Relaxed surfaces of WCo4GeB2 (I4/mcm)

Miller indices refer to the conventional cell with roughly a = 5.7 Å, c = 10.2 Å. A slab's termination, or an adsorbate's site, needn't be the most stable one. Unless it was free, the lattice is the bulk crystal's, which may come from another functional.

A (001) slab (8 B, 16 Co, 4 Ge and 4 W atoms), relaxed in RPBE:
32
Lattice="5.8809 0 0 0 5.8809 0 0 0 25.1103" pbc="T T F"
Ge 2.94 2.94 7.303
Co 3.885 1.098 8.742
Co 1.098 1.996 8.742
Co 4.783 3.885 8.742
Co 1.996 4.783 8.742
W 0 0 9.828
B 2.266 0.649 9.966
B 5.232 2.266 9.966
W 2.94 2.94 10.031
B 0.649 3.615 9.966
B 3.615 5.232 9.966
Co 3.988 0.979 11.27
Co 0.979 1.893 11.27
Co 4.902 3.988 11.27
Co 1.893 4.902 11.27
Ge 0 0 12.521
Ge 2.94 2.94 12.59
Co 1.962 1.048 13.84
Co 4.833 1.962 13.84
Co 1.048 3.919 13.84
Co 3.919 4.833 13.84
W 0 0 15.08
B 3.589 0.675 15.144
B 0.675 2.292 15.144
B 5.206 3.589 15.144
B 2.292 5.206 15.144
W 2.94 2.94 15.282
Co 1.843 0.945 16.368
Co 4.936 1.843 16.368
Co 0.945 4.038 16.368
Co 4.038 4.936 16.368
Ge 0 0 17.807

A (001) slab with CO2H added as an adsorbate (16 B, 1 C, 32 Co, 8 Ge, 1 H, 2 O and 8 W atoms), relaxed in RPBE with the first 34 atoms held:
68
Lattice="5.8809 5.8809 0 -5.8809 5.8809 0 0 0 25.1103" pbc="T T F"
Ge -2.94 2.94 6.053
Ge 2.94 2.94 6.053
Co 1.098 1.996 7.492
Co -1.098 3.885 7.492
Co -3.885 4.783 7.492
Co 1.996 4.783 7.492
Co -1.996 6.979 7.492
Co 3.885 6.979 7.492
Co 1.098 7.877 7.492
Co -1.098 9.766 7.492
W 0 0 8.578
W 0 5.881 8.578
B -0.649 2.266 8.716
B 0.649 3.615 8.716
B -2.266 5.232 8.716
B 3.615 5.232 8.716
B -3.615 6.529 8.716
B 2.266 6.529 8.716
B -0.649 8.146 8.716
B 0.649 9.496 8.716
W -2.94 2.94 8.781
W 2.94 2.94 8.781
Co 0.979 1.893 10.02
Co -0.979 3.988 10.02
Co -3.988 4.902 10.02
Co 1.893 4.902 10.02
Co -1.893 6.86 10.02
Co 3.988 6.86 10.02
Co 0.979 7.773 10.02
Co -0.979 9.869 10.02
Ge 0 0 11.271
Ge -2.94 2.94 11.34
Ge 2.94 2.94 11.34
Ge 0 5.881 11.271
Co 1.028 9.793 12.549
Co -1.029 1.962 12.56
Co 1.126 3.905 12.64
Co -1.957 4.839 12.559
Co 1.964 6.905 12.568
Co -3.912 6.988 12.594
Co -1.111 7.862 12.611
Co 3.91 4.767 12.657
B -3.586 5.192 13.815
W -5.873 5.882 13.818
W -0.012 5.878 13.82
B 0.675 8.174 13.848
B 0.673 2.275 13.885
B -0.695 3.587 13.858
B 2.288 5.2 13.913
B 3.597 6.542 13.871
B -2.287 6.575 13.874
B -0.684 9.467 13.887
W 2.942 8.808 14.012
W 2.906 2.93 14.253
Co -0.956 1.849 15.088
Co 0.794 4.041 15.134
Co -1.894 4.947 15.095
Co -4.019 6.692 15.105
Co 1.842 6.836 15.097
Co -0.863 7.716 15.123
Co 0.97 9.9 15.077
Co 4.039 4.959 15.198
O 2.383 3.142 16.385
Ge -5.799 5.899 16.557
Ge -0.074 5.917 16.554
C 3.219 4.113 16.687
O 3.318 4.293 18.005
H 3.976 5.01 18.138

A (001) slab with CO2H added as an adsorbate (16 B, 1 C, 32 Co, 8 Ge, 1 H, 2 O and 8 W atoms), relaxed in RPBE with the first 34 atoms held:
68
Lattice="5.8809 5.8809 0 -5.8809 5.8809 0 0 0 25.1103" pbc="T T F"
Ge -2.94 2.94 6.053
Ge 2.94 2.94 6.053
Co 1.098 1.996 7.492
Co -1.098 3.885 7.492
Co -3.885 4.783 7.492
Co 1.996 4.783 7.492
Co -1.996 6.979 7.492
Co 3.885 6.979 7.492
Co 1.098 7.877 7.492
Co -1.098 9.766 7.492
W 0 0 8.578
W 0 5.881 8.578
B -0.649 2.266 8.716
B 0.649 3.615 8.716
B -2.266 5.232 8.716
B 3.615 5.232 8.716
B -3.615 6.529 8.716
B 2.266 6.529 8.716
B -0.649 8.146 8.716
B 0.649 9.496 8.716
W -2.94 2.94 8.781
W 2.94 2.94 8.781
Co 0.979 1.893 10.02
Co -0.979 3.988 10.02
Co -3.988 4.902 10.02
Co 1.893 4.902 10.02
Co -1.893 6.86 10.02
Co 3.988 6.86 10.02
Co 0.979 7.773 10.02
Co -0.979 9.869 10.02
Ge 0 0 11.271
Ge -2.94 2.94 11.34
Ge 2.94 2.94 11.34
Ge 0 5.881 11.271
Co -1.123 1.977 12.64
Co 1.023 3.911 12.563
Co 3.928 4.838 12.565
Co -3.917 6.912 12.563
Co 1.967 6.979 12.604
Co -1.024 7.852 12.558
Co 1.115 9.785 12.609
Co -1.973 4.756 12.66
B 2.297 5.195 13.847
W -5.87 5.881 13.813
W -0.011 5.884 13.817
B -2.279 6.566 13.845
B -0.669 9.463 13.849
B 0.684 2.292 13.876
B -0.671 3.593 13.911
B -3.597 5.187 13.871
B 3.584 6.537 13.888
B 0.702 8.169 13.885
W -2.937 8.812 14.012
W 2.958 8.791 14.244
Co -0.843 1.792 15.133
Co 0.976 4.047 15.086
Co 4.045 4.908 15.091
Co 1.807 6.733 15.113
Co -3.997 6.811 15.096
Co -0.934 7.748 15.093
Co 0.862 9.925 15.117
Co -1.896 5.02 15.209
O -2.472 2.617 16.397
Ge 0.035 5.934 16.578
Ge 0.004 11.707 16.553
C -2.358 3.898 16.666
O -2.617 4.161 17.952
H -2.526 5.128 18.065

A (001) slab with CO2H added as an adsorbate (16 B, 1 C, 32 Co, 8 Ge, 1 H, 2 O and 8 W atoms), relaxed in RPBE with the first 34 atoms held:
68
Lattice="5.8809 5.8809 0 -5.8809 5.8809 0 0 0 25.1103" pbc="T T F"
Ge -2.94 2.94 6.053
Ge 2.94 2.94 6.053
Co 1.098 1.996 7.492
Co -1.098 3.885 7.492
Co -3.885 4.783 7.492
Co 1.996 4.783 7.492
Co -1.996 6.979 7.492
Co 3.885 6.979 7.492
Co 1.098 7.877 7.492
Co -1.098 9.766 7.492
W 0 0 8.578
W 0 5.881 8.578
B -0.649 2.266 8.716
B 0.649 3.615 8.716
B -2.266 5.232 8.716
B 3.615 5.232 8.716
B -3.615 6.529 8.716
B 2.266 6.529 8.716
B -0.649 8.146 8.716
B 0.649 9.496 8.716
W -2.94 2.94 8.781
W 2.94 2.94 8.781
Co 0.979 1.893 10.02
Co -0.979 3.988 10.02
Co -3.988 4.902 10.02
Co 1.893 4.902 10.02
Co -1.893 6.86 10.02
Co 3.988 6.86 10.02
Co 0.979 7.773 10.02
Co -0.979 9.869 10.02
Ge 0 0 11.271
Ge -2.94 2.94 11.34
Ge 2.94 2.94 11.34
Ge 0 5.881 11.271
Co -3.945 6.924 12.542
Co -1.039 1.957 12.584
Co 1.061 3.932 12.621
Co -1.938 4.822 12.563
Co 3.926 4.855 12.628
Co 1.972 6.912 12.579
Co -1.04 7.845 12.55
Co 1.053 9.811 12.555
W -0.003 0.002 13.842
B -3.588 5.204 13.817
W -0.004 5.876 13.844
B -2.279 6.561 13.813
B 0.684 8.179 13.843
B -0.651 9.479 13.843
B 0.682 2.284 13.871
B -0.682 3.595 13.904
B 2.286 5.211 13.935
B 3.59 6.538 13.942
W -2.927 2.936 14.024
W -2.932 8.814 14.03
Co -0.925 1.851 15.11
Co -1.896 4.977 15.096
Co -3.98 6.795 15.06
Co 1.82 6.87 15.103
Co -0.943 7.761 15.069
Co 0.975 9.911 15.083
Co 0.896 3.999 15.16
Co 4 4.823 15.202
Ge -5.741 5.927 16.548
Ge -0.135 5.995 16.569
C 3.156 4.048 16.811
O 1.925 3.758 16.897
H -1.119 9.948 17.806
O -2.047 9.67 17.954

A (001) slab with CO2H added as an adsorbate (16 B, 1 C, 32 Co, 8 Ge, 1 H, 2 O and 8 W atoms), relaxed in RPBE with the first 34 atoms held:
68
Lattice="5.8809 5.8809 0 -5.8809 5.8809 0 0 0 25.1103" pbc="T T F"
Ge -2.94 2.94 6.053
Ge 2.94 2.94 6.053
Co 1.098 1.996 7.492
Co -1.098 3.885 7.492
Co -3.885 4.783 7.492
Co 1.996 4.783 7.492
Co -1.996 6.979 7.492
Co 3.885 6.979 7.492
Co 1.098 7.877 7.492
Co -1.098 9.766 7.492
W 0 0 8.578
W 0 5.881 8.578
B -0.649 2.266 8.716
B 0.649 3.615 8.716
B -2.266 5.232 8.716
B 3.615 5.232 8.716
B -3.615 6.529 8.716
B 2.266 6.529 8.716
B -0.649 8.146 8.716
B 0.649 9.496 8.716
W -2.94 2.94 8.781
W 2.94 2.94 8.781
Co 0.979 1.893 10.02
Co -0.979 3.988 10.02
Co -3.988 4.902 10.02
Co 1.893 4.902 10.02
Co -1.893 6.86 10.02
Co 3.988 6.86 10.02
Co 0.979 7.773 10.02
Co -0.979 9.869 10.02
Ge 0 0 11.271
Ge -2.94 2.94 11.34
Ge 2.94 2.94 11.34
Ge 0 5.881 11.271
Co -3.942 6.923 12.534
Co -1.012 7.845 12.535
Co -1.045 1.951 12.592
Co 1.044 3.94 12.634
Co -1.927 4.818 12.56
Co 3.912 4.857 12.645
Co 1.976 6.907 12.594
Co 1.05 9.806 12.56
B -3.586 5.204 13.805
W 5.875 5.876 13.846
B -2.269 6.559 13.782
B 0.679 2.274 13.866
B -0.671 3.59 13.918
W 0.002 5.873 13.852
B 0.683 8.182 13.852
B -0.658 9.481 13.866
W -2.922 2.942 14.023
B 2.282 5.208 13.973
B 3.58 6.544 13.965
W -2.934 8.811 14.006
Co -3.958 6.802 15.044
Co -0.923 1.841 15.113
Co -1.893 4.982 15.087
Co 1.796 6.888 15.119
Co -0.962 7.759 15.052
Co 0.983 9.918 15.09
Co 0.949 3.965 15.179
Co 4.017 4.868 15.198
Ge -5.676 5.921 16.552
Ge -0.169 6.036 16.582
O 1.453 3.562 17.08
O 3.575 4.414 17.118
C 2.55 3.88 17.637
H 2.616 3.666 18.721

A (001) slab with CO2H added as an adsorbate (16 B, 1 C, 32 Co, 8 Ge, 1 H, 2 O and 8 W atoms), relaxed in RPBE with the first 34 atoms held:
68
Lattice="5.8809 5.8809 0 -5.8809 5.8809 0 0 0 25.1103" pbc="T T F"
Ge -2.94 2.94 6.053
Ge 2.94 2.94 6.053
Co 1.098 1.996 7.492
Co -1.098 3.885 7.492
Co -3.885 4.783 7.492
Co 1.996 4.783 7.492
Co -1.996 6.979 7.492
Co 3.885 6.979 7.492
Co 1.098 7.877 7.492
Co -1.098 9.766 7.492
W 0 0 8.578
W 0 5.881 8.578
B -0.649 2.266 8.716
B 0.649 3.615 8.716
B -2.266 5.232 8.716
B 3.615 5.232 8.716
B -3.615 6.529 8.716
B 2.266 6.529 8.716
B -0.649 8.146 8.716
B 0.649 9.496 8.716
W -2.94 2.94 8.781
W 2.94 2.94 8.781
Co 0.979 1.893 10.02
Co -0.979 3.988 10.02
Co -3.988 4.902 10.02
Co 1.893 4.902 10.02
Co -1.893 6.86 10.02
Co 3.988 6.86 10.02
Co 0.979 7.773 10.02
Co -0.979 9.869 10.02
Ge 0 0 11.271
Ge -2.94 2.94 11.34
Ge 2.94 2.94 11.34
Ge 0 5.881 11.271
Co -1.044 1.97 12.585
Co 1.052 3.904 12.577
Co 3.928 4.829 12.57
Co -3.905 6.91 12.599
Co 1.958 6.924 12.578
Co -1.057 7.838 12.583
Co 1.055 9.811 12.584
Co -1.967 4.833 12.679
B 2.291 5.2 13.848
W -0.006 5.874 13.825
W 5.877 5.878 13.828
B 0.679 2.302 13.899
B -0.666 3.584 13.925
B 3.592 6.548 13.855
B 0.675 8.165 13.859
B -0.683 9.463 13.881
B -3.602 5.201 13.954
B -2.295 6.542 13.955
W -2.93 8.812 14.031
W 2.932 8.812 14.034
Co -0.957 1.833 15.107
Co 0.973 4.076 15.11
Co 4.011 4.943 15.1
Co 1.88 6.829 15.112
Co -4.07 6.854 15.121
Co -0.906 7.704 15.12
Co 0.898 9.889 15.106
Co -1.847 4.892 15.233
Ge 0.162 5.948 16.541
Ge 5.83 5.872 16.549
O -2.405 4.535 17.19
C -1.779 4.853 18.23
O -0.643 5.467 18.317
H -2.232 4.59 19.206

A (001) slab with CO2H added as an adsorbate (16 B, 1 C, 32 Co, 8 Ge, 1 H, 2 O and 8 W atoms), relaxed in RPBE with the first 34 atoms held:
68
Lattice="5.8809 5.8809 0 -5.8809 5.8809 0 0 0 25.1103" pbc="T T F"
Ge -2.94 2.94 6.053
Ge 2.94 2.94 6.053
Co 1.098 1.996 7.492
Co -1.098 3.885 7.492
Co -3.885 4.783 7.492
Co 1.996 4.783 7.492
Co -1.996 6.979 7.492
Co 3.885 6.979 7.492
Co 1.098 7.877 7.492
Co -1.098 9.766 7.492
W 0 0 8.578
W 0 5.881 8.578
B -0.649 2.266 8.716
B 0.649 3.615 8.716
B -2.266 5.232 8.716
B 3.615 5.232 8.716
B -3.615 6.529 8.716
B 2.266 6.529 8.716
B -0.649 8.146 8.716
B 0.649 9.496 8.716
W -2.94 2.94 8.781
W 2.94 2.94 8.781
Co 0.979 1.893 10.02
Co -0.979 3.988 10.02
Co -3.988 4.902 10.02
Co 1.893 4.902 10.02
Co -1.893 6.86 10.02
Co 3.988 6.86 10.02
Co 0.979 7.773 10.02
Co -0.979 9.869 10.02
Ge 0 0 11.271
Ge -2.94 2.94 11.34
Ge 2.94 2.94 11.34
Ge 0 5.881 11.271
Co 1.018 3.901 12.572
Co -1.97 4.773 12.598
Co 3.917 4.853 12.577
Co -3.943 6.927 12.567
Co 1.99 6.982 12.614
Co -1.034 7.848 12.55
Co 1.101 9.795 12.605
Co -1.116 1.981 12.681
W -0.007 0.01 13.839
W 0.005 5.881 13.802
B -2.301 6.568 13.816
B -0.678 9.47 13.849
B 0.667 2.295 13.903
B -0.694 3.605 13.927
B -3.594 5.2 13.867
B 2.3 5.199 13.868
B 0.67 8.167 13.87
W 2.933 2.941 14.013
B 3.591 6.562 13.951
W 2.932 8.819 14.206
Co 0.965 4.04 15.097
Co 4.034 4.906 15.111
Co -1.831 5.066 15.09
Co 1.805 6.726 15.111
Co -4.008 6.818 15.097
Co -0.976 7.729 15.074
Co 0.87 9.927 15.109
Co -0.854 1.864 15.224
O 2.437 8.837 16.335
Ge -0.04 5.899 16.538
Ge 0.067 11.688 16.57
O -1.424 2.423 17.172
C -2.605 2.786 17.322
H 2.865 8.859 18.327

A (001) slab with CO2H added as an adsorbate (16 B, 1 C, 32 Co, 8 Ge, 1 H, 2 O and 8 W atoms), relaxed in RPBE with the first 34 atoms held:
68
Lattice="5.8809 5.8809 0 -5.8809 5.8809 0 0 0 25.1103" pbc="T T F"
Ge -2.94 2.94 6.053
Ge 2.94 2.94 6.053
Co 1.098 1.996 7.492
Co -1.098 3.885 7.492
Co -3.885 4.783 7.492
Co 1.996 4.783 7.492
Co -1.996 6.979 7.492
Co 3.885 6.979 7.492
Co 1.098 7.877 7.492
Co -1.098 9.766 7.492
W 0 0 8.578
W 0 5.881 8.578
B -0.649 2.266 8.716
B 0.649 3.615 8.716
B -2.266 5.232 8.716
B 3.615 5.232 8.716
B -3.615 6.529 8.716
B 2.266 6.529 8.716
B -0.649 8.146 8.716
B 0.649 9.496 8.716
W -2.94 2.94 8.781
W 2.94 2.94 8.781
Co 0.979 1.893 10.02
Co -0.979 3.988 10.02
Co -3.988 4.902 10.02
Co 1.893 4.902 10.02
Co -1.893 6.86 10.02
Co 3.988 6.86 10.02
Co 0.979 7.773 10.02
Co -0.979 9.869 10.02
Ge 0 0 11.271
Ge -2.94 2.94 11.34
Ge 2.94 2.94 11.34
Ge 0 5.881 11.271
Co -3.944 6.942 12.538
Co 1.002 9.777 12.547
Co -1.027 1.958 12.574
Co 1.023 3.979 12.64
Co -1.873 4.825 12.565
Co 3.925 4.855 12.576
Co -1.014 7.803 12.555
Co 1.891 6.923 12.654
B -3.604 5.211 13.691
W -5.872 5.886 13.826
B -2.273 6.563 13.788
B 3.598 6.552 13.848
B 0.674 2.294 13.855
B -0.685 3.606 13.936
B 2.284 5.208 13.911
B 0.671 8.179 13.94
B -0.662 9.482 13.86
W -2.935 2.936 13.992
W -0.02 5.881 13.964
W -2.938 8.82 13.987
Co -0.939 1.851 15.089
Co 4.056 4.939 15.086
Co -2.094 4.962 15.087
Co -3.938 6.774 15.072
Co -1.017 7.817 15.065
Co 1.043 9.953 15.087
Co 0.979 3.949 15.169
Co 1.933 6.83 15.166
Ge 5.836 5.917 16.599
O 1.082 4.31 17.072
Ge -3.456 5.284 17.067
O 1.773 6.5 17.074
C 1.411 5.411 17.621
H 1.38 5.42 18.726
